Relaxed surfaces of V2Ti3As3 (P63/mcm)

Miller indices refer to the conventional cell with roughly a = 7.3 Å, c = 5.1 Å. A slab's termination, or an adsorbate's site, needn't be the most stable one. Unless it was free, the lattice is the bulk crystal's, which may come from another functional.

A (10-10) slab (12 As, 12 Ti and 8 V atoms, net moment 1.5 μB), relaxed in r2SCAN+rVV10:
32
Lattice="5.031 0 0 0 7.3757 0 0 0 26.0182" pbc="T T F"
As 1.258 2.132 7.188
As 3.773 5.244 7.188
V 0 0 7.839
V 2.516 0 7.839
Ti 3.773 2.745 8.061
Ti 1.258 4.631 8.061
As 3.773 0.893 9.814
Ti 1.258 1.818 9.782
Ti 3.773 5.557 9.782
As 1.258 6.483 9.814
Ti 3.773 2.742 11.47
Ti 1.258 4.633 11.47
V 0 0 11.947
V 2.516 0 11.947
As 1.258 2.258 12.273
As 3.773 5.117 12.273
As 3.773 1.429 13.745
As 1.258 5.946 13.745
V 0 3.688 14.071
V 2.516 3.688 14.071
Ti 1.258 0.945 14.549
Ti 3.773 6.43 14.549
Ti 3.773 1.869 16.237
As 1.258 2.795 16.204
As 3.773 4.581 16.204
Ti 1.258 5.506 16.237
Ti 1.258 0.943 17.957
Ti 3.773 6.432 17.957
V 0 3.688 18.179
V 2.516 3.688 18.179
As 3.773 1.556 18.83
As 1.258 5.82 18.83

A (0001) slab (18 As, 18 Ti and 12 V atoms, net moment 3 μB), relaxed in r2SCAN+rVV10:
48
Lattice="7.3757 0 0 -3.6879 6.3876 0 0 0 29.7931" pbc="T T F"
V 3.688 2.129 7.623
As 1.385 2.536 8.344
As -2.185 3.92 8.344
As 0.799 6.319 8.344
Ti 1.853 0.031 8.796
Ti 6.423 1.589 8.796
Ti 2.788 4.768 8.796
V 0 4.258 9.771
V 3.688 2.129 9.914
Ti 5.503 0.006 11.065
Ti 0.942 1.619 11.065
As -1.438 2.511 11.146
As 2.232 3.886 11.146
Ti 4.619 4.763 11.065
As -0.794 6.378 11.146
V 0 4.258 12.357
V 3.688 2.129 12.46
Ti 1.918 0.004 13.615
Ti 6.414 1.659 13.615
As 1.409 2.451 13.648
As -2.27 3.942 13.648
Ti 2.732 4.725 13.615
As 0.861 6.382 13.648
V 3.688 2.129 14.918
V 0 4.258 14.875
As 2.827 0.005 16.145
As 5.958 2.445 16.145
As 2.279 3.937 16.145
Ti 0.956 1.663 16.178
Ti -2.726 4.728 16.178
Ti 1.77 6.384 16.178
V 0 4.258 17.333
V 3.688 2.129 17.436
As 4.482 0.01 18.647
As 1.456 2.501 18.647
As 5.126 3.876 18.647
Ti -0.931 1.625 18.728
Ti 2.746 4.769 18.728
Ti -1.815 6.381 18.728
V 0 4.258 19.88
V 3.688 2.129 20.022
Ti 0.9 1.62 20.997
Ti -2.735 4.798 20.997
Ti 1.835 6.357 20.997
As 2.888 0.068 21.449
As 5.872 2.467 21.449
As 2.303 3.852 21.449
V 0 4.258 22.17

A (10-12) slab (30 As, 30 Ti and 20 V atoms, net moment 0.2 μB), relaxed in r2SCAN+rVV10:
80
Lattice="7.3757 0 0 0 13.7301 0 0 0 25.869" pbc="T T F"
As 1.39 4.55 7.236
As 2.298 11.415 7.236
As 4.46 2.19 7.916
As 6.604 9.055 7.916
V 0.075 6.654 7.992
V 3.613 13.519 7.992
Ti 6.627 3.537 8.124
Ti 4.436 10.402 8.124
Ti 1.9 2.364 8.394
Ti 1.788 9.229 8.394
V 3.629 4.618 8.608
V 0.059 11.483 8.608
As 1.324 0 8.965
Ti 6.368 0.88 8.998
As 2.364 6.865 8.965
Ti 4.696 7.745 8.998
As 5.873 5.512 9.552
As 5.19 12.377 9.552
Ti 0.953 4.799 9.975
Ti 2.735 11.664 9.975
V 3.667 0.765 10.209
V 0.021 7.63 10.209
As 2.853 3.227 10.621
Ti 5.457 3.207 10.598
As 0.834 10.092 10.621
Ti 5.607 10.072 10.598
V 3.682 5.673 10.962
V 0.006 12.538 10.962
Ti 0.907 1.703 11.144
Ti 2.78 8.568 11.144
As 5.921 0.927 11.547
As 5.142 7.792 11.547
As 1.425 6.444 12.009
As 2.263 13.309 12.009
Ti 6.427 5.661 12.308
Ti 4.636 12.526 12.308
V 3.663 1.712 12.575
V 0.024 8.577 12.575
Ti 1.895 4.148 12.934
As 4.533 4.148 12.934
Ti 1.793 11.013 12.934
As 6.531 11.013 12.934
V 3.663 6.584 13.294
V 0.024 13.449 13.294
Ti 6.427 2.635 13.561
Ti 4.636 9.5 13.561
As 1.425 1.852 13.86
As 2.263 8.717 13.86
As 5.142 0.503 14.322
As 5.921 7.368 14.322
Ti 0.907 6.592 14.725
Ti 2.78 13.457 14.725
V 3.682 2.623 14.906
V 0.006 9.488 14.906
As 2.853 5.069 15.248
As 0.834 11.934 15.248
Ti 5.457 5.089 15.271
Ti 5.607 11.954 15.271
V 0.021 0.665 15.66
V 3.667 7.53 15.66
Ti 0.953 3.497 15.894
Ti 2.735 10.362 15.894
As 5.873 2.784 16.317
As 5.19 9.649 16.317
Ti 4.696 0.55 16.871
As 2.364 1.431 16.904
Ti 6.368 7.415 16.871
As 1.324 8.296 16.904
V 3.629 3.678 17.261
V 0.059 10.543 17.261
Ti 1.9 5.932 17.475
Ti 1.788 12.797 17.475
Ti 6.627 4.758 17.745
Ti 4.436 11.623 17.745
V 0.075 1.642 17.877
V 3.613 8.507 17.877
As 4.46 6.106 17.953
As 6.604 12.971 17.953
As 1.39 3.746 18.633
As 2.298 10.611 18.633

A (11-22) slab (30 As, 30 Ti and 20 V atoms, net moment 0.3 μB), relaxed in r2SCAN+rVV10:
80
Lattice="8.9282 0 0 0 12.7751 0 0 0 24.1426" pbc="T T F"
As 5.837 0 7.236
As 5.32 3.912 7.537
As 5.32 8.863 7.537
Ti 1.572 1.558 7.603
Ti 1.572 11.217 7.603
As 0.209 3.857 7.864
As 0.209 8.918 7.864
V 7.222 2.085 7.956
V 2.822 4.127 8.013
V 2.822 8.648 8.013
V 7.222 10.69 7.956
Ti 5.137 6.388 8.121
As 8.679 0 8.305
Ti 0.397 6.388 8.394
Ti 4.308 1.588 8.488
Ti 4.308 11.187 8.488
As 2.837 6.388 9.22
Ti 7.221 4.728 9.386
Ti 7.221 8.047 9.386
As 2.386 2.475 9.845
As 2.386 10.3 9.845
Ti 6.567 0 9.905
Ti 1.99 0 10.019
V 8.727 2.117 9.968
V 4.267 4.278 9.995
V 4.267 8.497 9.995
V 8.727 10.658 9.968
As 6.135 2.473 10.226
As 6.135 10.302 10.226
Ti 1.279 4.748 10.452
Ti 1.279 8.027 10.452
As 5.692 6.388 10.606
As 8.718 0 11.45
Ti 4.179 1.646 11.596
Ti 4.179 11.129 11.596
As 8.255 3.928 11.799
As 8.255 8.847 11.799
V 1.206 2.121 12.071
V 5.67 4.238 12.071
Ti 3.428 6.388 12.073
Ti 7.912 6.388 12.069
V 5.67 8.537 12.071
V 1.206 10.654 12.071
As 3.085 3.928 12.343
As 3.085 8.847 12.343
Ti 7.161 1.646 12.547
Ti 7.161 11.129 12.547
As 2.622 0 12.692
As 5.648 6.388 13.537
Ti 1.133 4.748 13.691
Ti 1.133 8.027 13.691
As 5.205 2.473 13.917
As 5.205 10.302 13.917
Ti 0.422 0 14.124
V 7.073 4.278 14.148
V 7.073 8.497 14.148
Ti 4.773 0 14.238
V 2.613 2.117 14.175
V 2.613 10.658 14.175
As 0.025 2.475 14.298
As 0.025 10.3 14.298
Ti 4.119 4.728 14.757
Ti 4.119 8.047 14.757
As 8.503 6.388 14.922
Ti 7.032 1.588 15.654
Ti 2.014 6.388 15.748
Ti 7.032 11.187 15.654
As 2.661 0 15.838
Ti 6.203 6.388 16.022
V 8.518 4.127 16.129
V 8.518 8.648 16.129
V 4.118 2.085 16.187
V 4.118 10.69 16.187
As 2.203 3.857 16.279
As 2.203 8.918 16.279
Ti 0.84 1.558 16.54
Ti 0.84 11.217 16.54
As 6.02 3.912 16.605
As 6.02 8.863 16.605
As 5.503 0 16.907
